Relaxed surfaces of Mg6Ni16P7 (Fm-3m)

Miller indices refer to the conventional cell with roughly a = 11.1 Å. A slab's termination, or an adsorbate's site, needn't be the most stable one. Unless it was free, the lattice is the bulk crystal's, which may come from another functional.

A (110) slab (12 Mg, 32 Ni and 14 P atoms), relaxed in RPBE with the first 29 atoms held:
58
Lattice="7.9836 0 0 0 11.2905 0 0 0 20.9712" pbc="T T F"
Mg 3.992 3.248 5.748
Mg 3.992 8.043 5.748
P 3.992 0 5.902
P 0 0 5.96
Ni 2.083 1.253 6.045
Ni 5.901 1.253 6.045
Ni 1.335 3.781 6.007
Ni 6.649 3.781 6.007
P 0 5.645 5.955
Ni 1.335 7.51 6.007
Ni 6.649 7.51 6.007
Ni 2.083 10.038 6.045
Ni 5.901 10.038 6.045
Ni 0 1.903 7.225
Ni 0 9.387 7.225
Mg 2.391 5.645 7.511
Mg 5.592 5.645 7.511
Ni 3.992 1.321 7.778
Ni 3.992 9.97 7.778
P 1.996 2.823 7.906
P 5.988 2.823 7.906
P 1.996 8.468 7.906
P 5.988 8.468 7.906
Ni 0 4.324 8.034
Ni 0 6.966 8.034
Mg 1.601 0 8.301
Mg 6.383 0 8.301
Ni 3.992 3.765 8.569
Ni 3.992 7.526 8.569
Ni 2.649 1.877 9.863
Ni 5.335 1.877 9.863
Mg 0 2.236 9.915
Ni 1.9 4.319 9.902
Ni 6.084 4.319 9.902
P 0 5.645 9.87
P 3.992 5.645 9.921
Ni 1.9 6.971 9.902
Ni 6.084 6.971 9.902
Mg 0 9.054 9.915
Ni 2.648 9.413 9.863
Ni 5.335 9.413 9.863
P 3.992 0 10.113
Ni 3.992 3.809 11.351
Ni 3.992 7.482 11.351
Ni 0 4.347 11.672
Ni 0 6.943 11.673
P 1.982 2.827 11.849
P 6.002 2.827 11.849
P 1.982 8.464 11.849
P 6.001 8.464 11.849
Mg 1.634 0 11.906
Mg 6.349 0 11.906
Ni 3.992 1.352 11.929
Ni 3.992 9.94 11.927
Mg 2.265 5.646 12.332
Mg 5.718 5.646 12.332
Ni 0 2.048 12.487
Ni 0 9.242 12.487
